Relaxed structures from a DFT study of an O vacancy near the interface of nitrided SiO2 on the polar faces of 4H-SiC

They can include metastable forms and reference structures, such as a clean host or a free molecule. Learned potentials proposed many of the starting structures, and made any amorphous part.

A periodic cell (C166H6N26O123Si244), relaxed in HSE06:
565
Lattice="10.6704 11.089 0 -11.524 11.089 0 -0.4669 -0.38 26.8402" pbc="T T T"
C -3.536 11.792 0.57
C 7.567 11.792 0.56
C 3.291 7.294 0.707
C 0.207 7.947 0.696
C -9.487 13.154 0.725
C 1.605 13.155 0.742
C 2.862 18.382 0.708
C -0.222 19.035 0.696
C -0.962 2.941 0.821
C -4.76 6.519 0.769
C -1.393 14.031 0.827
C -5.187 17.607 0.766
C 1.218 5.062 0.886
N -2.722 8.788 0.914
N 8.376 8.788 0.912
N -5.69 9.567 0.897
N 5.408 9.568 0.895
N -0.552 10.972 0.924
N 10.548 10.971 0.92
C 0.789 16.149 0.888
N -1.848 5.825 1.032
N -8.644 10.25 0.965
N 2.452 10.252 0.968
N -6.514 12.467 0.953
N 4.582 12.468 0.952
N -4.427 14.697 0.999
N 6.672 14.699 0.996
N -7.327 15.375 0.998
N 3.77 15.375 1
N -2.275 16.913 1.033
Si -6.07 7.855 1.308
Si 5.028 7.856 1.307
Si -1.05 9.289 1.318
Si -3.993 10.008 1.282
Si 7.106 10.009 1.276
Si -1.793 12.224 1.333
Si 9.307 12.224 1.329
Si -1.476 20.378 1.316
Si 0.77 3.334 1.444
Si 2.949 5.519 1.445
Si -3.05 7.078 1.424
Si 1.993 8.552 1.351
Si -6.956 10.759 1.389
Si 4.141 10.76 1.389
Si -9.943 11.415 1.376
Si 1.152 11.415 1.383
Si -4.841 12.992 1.378
Si 6.258 12.993 1.371
Si -7.76 13.68 1.386
Si 3.336 13.68 1.39
Si 2.52 16.607 1.446
Si -3.477 18.167 1.422
Si 1.566 19.64 1.35
Si -2.319 4.138 1.454
Si -0.159 6.252 1.486
Si 0.339 14.424 1.451
Si -2.748 15.226 1.458
Si -5.679 15.868 1.458
Si 5.418 15.868 1.458
Si -0.587 17.34 1.487
C -6.104 7.774 3.218
C 4.994 7.775 3.216
C 1.993 8.498 3.244
C -0.97 9.239 3.227
C -3.967 10.03 3.205
C 7.131 10.031 3.201
C -1.839 12.223 3.233
C 9.259 12.223 3.229
C 1.566 19.586 3.244
C -1.397 20.328 3.225
C 0.749 3.334 3.308
C -2.264 4.088 3.317
C 2.884 5.566 3.31
C -0.119 6.289 3.335
C -3.119 7.058 3.296
C -6.954 10.733 3.271
C 4.143 10.734 3.27
C -9.943 11.47 3.264
C 1.152 11.469 3.269
C -4.812 12.945 3.264
C 6.286 12.946 3.259
C -7.809 13.681 3.277
C 3.288 13.681 3.28
C 0.32 14.424 3.314
C -2.692 15.177 3.321
C -5.666 15.919 3.32
C 5.431 15.918 3.321
C 2.457 16.654 3.312
C -0.546 17.377 3.336
C -3.545 18.147 3.294
Si 0.302 1.605 3.897
Si 2.456 3.83 3.926
Si -0.548 4.561 3.935
Si -3.539 5.329 3.937
Si 4.585 6.065 3.919
Si 1.592 6.788 3.921
Si -1.408 7.539 3.919
Si -4.398 8.299 3.876
Si 6.699 8.3 3.874
Si -7.388 9.006 3.879
Si 3.71 9.006 3.878
Si 0.723 9.739 3.887
Si -2.258 10.487 3.862
Si 8.84 10.488 3.858
Si -5.247 11.229 3.896
Si 5.851 11.23 3.893
Si -8.236 11.959 3.906
Si 2.861 11.959 3.908
Si -0.126 12.694 3.901
Si -3.116 13.442 3.907
Si 7.982 13.442 3.903
Si -6.096 14.179 3.914
Si 5.002 14.179 3.913
Si 2.028 14.919 3.929
Si -0.976 15.651 3.939
Si -3.966 16.419 3.937
Si 4.157 17.153 3.921
Si 1.164 17.877 3.922
Si -1.834 18.629 3.918
Si 0.296 20.829 3.885
C 0.301 1.606 5.786
C 2.449 3.834 5.806
C -0.547 4.568 5.811
C -3.539 5.325 5.814
C 4.582 6.063 5.802
C 1.588 6.791 5.807
C -1.409 7.537 5.802
C -4.402 8.282 5.781
C 6.696 8.283 5.779
C -7.386 9.003 5.784
C 3.711 9.003 5.782
C 0.727 9.735 5.782
C -2.261 10.479 5.765
C 8.837 10.479 5.762
C -5.247 11.226 5.793
C 5.85 11.227 5.791
C -8.233 11.961 5.797
C 2.864 11.962 5.798
C -0.126 12.695 5.789
C -3.111 13.439 5.796
C 7.986 13.439 5.793
C -6.09 14.182 5.799
C 5.007 14.182 5.799
C 2.022 14.923 5.809
C -0.974 15.658 5.814
C -3.966 16.414 5.814
C 4.154 17.152 5.804
C 1.161 17.88 5.809
C -1.836 18.626 5.801
C 0.301 20.825 5.78
Si 0.737 3.334 6.413
Si -2.263 4.083 6.411
Si 2.878 5.563 6.419
Si -0.127 6.304 6.415
Si -3.118 7.05 6.425
Si -6.102 7.784 6.425
Si 4.996 7.784 6.422
Si 2.009 8.512 6.427
Si -0.979 9.257 6.418
Si -3.968 9.997 6.414
Si 7.13 9.998 6.411
Si -6.955 10.727 6.42
Si 4.142 10.728 6.417
Si -9.942 11.458 6.403
Si 1.155 11.458 6.404
Si -1.833 12.197 6.401
Si 9.264 12.198 6.398
Si -4.816 12.947 6.424
Si 6.282 12.948 6.422
Si -7.795 13.688 6.416
Si 3.302 13.688 6.417
Si 0.31 14.423 6.416
Si -2.69 15.172 6.413
Si -5.67 15.912 6.426
Si 5.426 15.912 6.428
Si 2.45 16.652 6.422
Si -0.554 17.393 6.416
Si -3.544 18.139 6.423
Si 1.581 19.602 6.428
Si -1.405 20.347 6.416
C -1.406 1.102 8.275
C 0.738 3.335 8.292
C -2.269 4.088 8.281
C -5.249 4.82 8.314
C 2.881 5.561 8.295
C -0.132 6.308 8.289
C -3.115 7.044 8.316
C -6.104 7.777 8.315
C 4.995 7.776 8.31
C -9.091 8.51 8.325
C 2.007 8.51 8.322
C -0.977 9.259 8.31
C -3.969 9.993 8.306
C 7.129 9.994 8.303
C -6.956 10.724 8.315
C 4.141 10.726 8.312
C -9.938 11.452 8.281
C 1.158 11.452 8.282
C -1.833 12.19 8.278
C -4.816 12.949 8.311
C 6.281 12.95 8.309
C -7.789 13.69 8.291
C 3.307 13.691 8.293
C 0.31 14.424 8.296
C -2.695 15.176 8.283
C -5.674 15.909 8.312
C 2.452 16.651 8.298
C -0.559 17.397 8.29
C -3.541 18.133 8.314
C -1.403 20.349 8.308
Si -1.003 2.836 8.864
Si -3.965 3.592 8.936
Si 1.166 5.095 8.887
Si -1.828 5.803 8.933
Si -4.824 6.545 8.946
Si -2.683 8.771 8.943
Si 5.422 9.494 8.944
Si -11.639 10.982 8.935
Si -0.542 10.981 8.938
Si -3.536 11.715 8.938
Si 7.561 11.717 8.934
Si -6.525 12.453 8.94
Si 4.572 12.454 8.939
Si -9.487 13.165 8.886
Si 1.61 13.164 8.888
Si -1.43 13.923 8.868
Si -4.391 14.679 8.936
Si -7.377 15.413 8.946
Si 3.718 15.414 8.949
Si 0.738 16.184 8.891
Si -2.254 16.892 8.933
Si -5.249 17.634 8.943
Si -3.11 19.86 8.939
Si -7.808 7.278 8.959
Si 3.291 7.277 8.954
Si 0.294 8.021 8.953
Si -5.675 9.493 8.95
Si -8.666 10.234 8.956
Si 2.432 10.234 8.953
Si -0.134 19.11 8.953
C -1.011 2.833 10.711
C 1.168 5.106 10.745
C -9.476 13.153 10.744
C 1.62 13.152 10.747
C -1.438 13.919 10.715
C 0.739 16.194 10.75
C -3.958 3.596 10.828
C -1.823 5.799 10.832
C -4.822 6.542 10.839
C -2.681 8.776 10.835
C -5.68 9.481 10.85
C 5.416 9.482 10.842
C -11.632 10.991 10.838
C -0.535 10.988 10.841
C -3.534 11.718 10.833
C 7.563 11.721 10.829
C -6.53 12.451 10.832
C 4.567 12.454 10.831
C -4.383 14.683 10.828
C -7.372 15.413 10.849
C -2.25 16.887 10.832
C -5.245 17.631 10.835
C -3.108 19.867 10.831
C -7.817 7.268 10.863
C 3.284 7.267 10.855
C 0.283 8.016 10.86
C -8.673 10.227 10.865
C 2.426 10.228 10.86
C 3.719 15.415 10.855
C -0.147 19.105 10.86
Si 0.734 3.333 11.137
Si 0.306 14.42 11.141
Si -1.387 1.143 11.433
Si -2.229 4.063 11.435
Si -3.106 7.044 11.434
Si 7.12 9.999 11.449
Si -1.814 12.227 11.44
Si -4.823 12.959 11.438
Si 6.274 12.961 11.437
Si -2.656 15.15 11.434
Si -3.531 18.135 11.431
Si -5.234 4.818 11.475
Si 2.85 5.536 11.479
Si -0.118 6.275 11.485
Si -6.111 7.748 11.494
Si 4.989 7.748 11.485
Si -9.112 8.493 11.485
Si 1.992 8.494 11.479
Si -0.978 9.277 11.479
Si -3.974 9.997 11.46
Si -6.956 10.723 11.46
Si 4.142 10.725 11.455
Si -9.933 11.483 11.501
Si 1.163 11.479 11.502
Si -7.818 13.687 11.457
Si 3.277 13.687 11.459
Si -5.656 15.908 11.473
Si 2.417 16.627 11.489
Si -0.547 17.363 11.488
Si -1.405 20.369 11.473
C 0.733 3.326 12.86
C 0.307 14.412 12.864
C -1.37 1.171 13.33
C -3.101 7.052 13.297
C -3.983 10.006 13.348
C 7.108 10.009 13.334
C -6.96 10.708 13.349
C 4.138 10.711 13.343
C -1.797 12.253 13.34
C -4.84 12.971 13.305
C 6.256 12.974 13.305
C -3.523 18.146 13.294
C -2.193 4.05 13.351
C -5.199 4.826 13.386
C 2.832 5.494 13.406
C -0.123 6.251 13.433
C -6.13 7.717 13.414
C 4.974 7.716 13.403
C -9.131 8.482 13.369
C 1.981 8.484 13.36
C -0.986 9.305 13.386
C -7.836 13.699 13.363
C 3.259 13.697 13.365
C -2.619 15.136 13.35
C -5.615 15.917 13.386
C 2.394 16.588 13.425
C -0.555 17.338 13.44
C -1.413 20.401 13.382
C -9.933 11.505 13.486
C 1.162 11.497 13.489
Si 0.358 1.841 13.887
Si -2.69 2.358 13.918
Si 2.21 3.735 13.874
Si -0.37 4.383 13.89
Si -3.443 5.324 13.911
Si -7.415 8.98 13.926
Si 3.698 8.981 13.918
Si 8.8 10.555 13.938
Si -5.268 11.248 13.941
Si 5.826 11.251 13.937
Si -0.069 12.924 13.889
Si -3.117 13.445 13.918
Si 1.782 14.821 13.878
Si -0.8 15.467 13.89
Si -3.857 16.418 13.916
Si 4.554 5.956 14.044
Si -1.422 7.576 13.954
Si -4.398 8.259 13.968
Si 6.702 8.262 13.959
Si -2.289 10.547 13.967
Si -8.19 11.976 13.996
Si 2.903 11.972 13.993
Si -6.103 14.214 13.982
Si 4.99 14.212 13.987
Si -1.846 18.671 13.951
Si -6.549 5.957 14.051
Si 1.581 6.728 14.055
Si -10.38 9.743 14.062
Si 0.718 9.728 14.063
Si 1.138 17.82 14.081
C 0.735 3.303 15.173
C 0.307 14.386 15.176
H -4.389 8.249 15.448
H 6.713 8.258 15.439
O -3.183 5.436 15.529
O -7.615 8.939 15.548
O -3.562 16.545 15.528
O -2.714 2.191 15.556
O 3.537 8.937 15.552
O -2.546 10.745 15.602
O 8.54 10.741 15.571
O -7.887 12.058 15.618
O 3.203 12.051 15.616
O -3.14 13.288 15.556
O 4.558 5.673 15.684
N -1.62 7.767 15.662
N -5.226 11.505 15.681
N 5.863 11.503 15.679
N -6.155 14.193 15.743
O 4.113 16.755 15.69
N -2.018 18.869 15.664
N 1.692 6.776 15.816
N 0.762 9.386 15.795
N 4.935 14.189 15.75
N 0.307 20.518 15.807
N 1.202 17.887 15.86
Si 2.166 8.421 16.234
Si 7.484 11.846 16.178
Si -3.607 11.856 16.185
H 0.721 3.289 16.261
Si -8.971 8.441 16.284
Si -6.473 12.556 16.279
Si 4.614 12.551 16.283
H 0.292 14.36 16.264
Si -2.148 6.307 16.41
Si -2.534 17.413 16.425
O -0.757 5.476 16.687
Si -0.449 8.518 16.724
Si -6.513 15.583 16.725
Si 4.568 15.578 16.733
O -1.165 16.538 16.697
Si -1.046 19.868 16.69
Si 0.527 6.452 17.106
Si 0.181 17.352 17.175
O -5.007 5.177 17.722
O -2.898 6.751 17.744
O -5.4 16.259 17.703
O -3.305 17.86 17.743
O -0.4 18.777 17.717
O -8.52 8.445 17.814
O 2.451 8.423 17.804
O -3.625 11.986 17.763
O 7.469 11.954 17.756
O -7.6 15.022 17.836
O 3.471 15.01 17.83
O -1.743 20.791 17.82
O -6.632 12.605 17.892
O 4.43 12.593 17.896
O -0.997 9.299 18.032
Si -4.249 6.355 18.521
Si -4.643 17.424 18.521
O 1.051 5.878 18.562
O 0.726 16.753 18.605
O -5.156 7.686 18.686
O 5.96 7.654 18.71
Si -7.53 13.671 18.742
Si 3.511 13.657 18.734
O 0.273 0.666 18.827
O -0.221 11.657 18.844
O 2.008 13.081 18.903
O -9.015 13.082 18.958
Si 10.006 10.482 19.211
Si -3.893 11.404 19.234
Si 2.416 8.889 19.334
Si -1.054 10.32 19.266
O 6.012 10.321 19.295
O -5.137 10.359 19.281
Si 7.176 11.455 19.252
Si -8.644 8.861 19.353
O -9.035 10.428 19.383
O 2.055 10.457 19.378
Si 1.232 11.841 19.549
O -2.583 10.567 19.604
Si -9.81 11.838 19.566
Si 5.505 8.83 19.726
Si -5.584 8.853 19.726
O 8.559 10.833 19.762
O -3.698 5.834 19.942
O 3.906 8.761 19.919
O -4.074 16.875 19.922
Si 0.613 6.462 20.03
O -7.169 8.763 19.994
Si 0.25 17.469 20.023
O -1.014 6.257 20.128
O 1.321 7.94 20.073
O 6.953 12.797 20.117
O -1.384 17.292 20.12
O 0.986 18.933 20.08
O -3.984 12.714 20.168
O 4.109 13.827 20.218
O -6.895 13.857 20.208
O -0.816 20.927 20.561
Si -2.334 5.512 20.745
O -0.416 9.838 20.697
Si -2.712 16.577 20.744
O -2.213 3.882 20.811
O -2.573 14.95 20.839
O -4.863 8.512 21.121
O 6.142 8.476 21.157
O -10.114 11.977 21.163
O 0.96 12.006 21.151
Si -3.219 2.701 21.303
Si -3.568 13.763 21.333
O 1.164 5.741 21.375
O 0.76 16.764 21.395
Si -6.379 13.693 21.725
Si 4.66 13.684 21.728
Si -10.901 10.706 21.825
O -4.953 14.452 21.833
O 6.074 14.47 21.841
Si 0.218 10.75 21.889
O 7.604 10.409 22.148
O -2.538 6.065 22.237
O -3.394 10.419 22.153
O -6.061 12.165 22.171
O 4.998 12.159 22.178
O -2.958 17.168 22.218
O -2.497 1.84 22.474
Si -4.43 9.23 22.482
Si 6.597 9.209 22.504
O -2.873 12.942 22.546
O -7.502 14.216 22.745
O -0.588 0.09 22.758
O -9.854 9.943 22.799
O 1.297 9.988 22.822
O 3.546 14.203 22.758
O -0.955 11.231 22.864
Si 1.289 5.802 22.984
Si -2.528 11.441 23.045
Si 8.523 11.43 22.985
Si 0.859 16.872 22.999
O -5.696 9.84 23.268
O 5.344 9.83 23.303
O -3.722 8.147 23.401
O 7.343 8.137 23.404
O 1.858 4.38 23.46
Si -3.364 6.593 23.496
O 2.331 6.936 23.461
Si -6.215 11.333 23.549
O 1.402 15.459 23.529
Si -3.792 17.676 23.482
O 1.908 18.006 23.462
Si 4.871 11.343 23.57
O -4.705 5.711 23.692
O -5.125 16.783 23.685
O -0.09 6.11 23.755
O -0.524 17.205 23.753
O -7.779 11.286 23.861
O 3.322 11.328 23.94
Si 3.191 3.674 24.006
Si 2.751 14.758 24.037
Si -9.061 10.368 24.152
Si 2.055 10.385 24.2
O -2.923 11.097 24.591
O 8.182 11.113 24.553
O -6.521 7.328 24.689
O 4.584 7.322 24.678
O 4.184 4.697 24.767
Si -5.815 5.874 24.841
Si 5.288 5.869 24.834
O -2.455 6.536 24.81
Si -8.116 7.529 24.799
Si 2.991 7.532 24.801
O -5.388 11.975 24.806
O 5.726 11.991 24.801
O 3.761 15.782 24.773
O -2.885 17.628 24.799
O -8.552 9.058 24.922
O 2.565 9.063 24.944
O -8.886 13.651 25.043
Si -0.969 6.053 25.112
O -9.995 11.245 25.126
O 2.212 13.647 25.082
Si -1.402 17.141 25.11
O -0.043 2.176 25.23
O 1.095 11.238 25.168
O -0.475 13.264 25.243
O -2.807 2.369 25.367
O -3.246 13.452 25.379
O -1.113 4.477 25.493
Si -3.928 11.959 25.541
Si 7.187 11.964 25.525
O -1.552 15.564 25.491
Si 1.437 1.672 25.686
Si 1.002 12.761 25.71
Si -1.351 2.918 25.847
Si -1.788 14.006 25.852
O 2.549 6.72 26.142
O -0.296 7.144 26.143
O 2.113 17.812 26.144
O -0.73 18.23 26.143
O -5.002 5.879 26.228
O -5.428 16.964 26.225
H 0.79 4.688 26.637
H 0.359 15.773 26.639
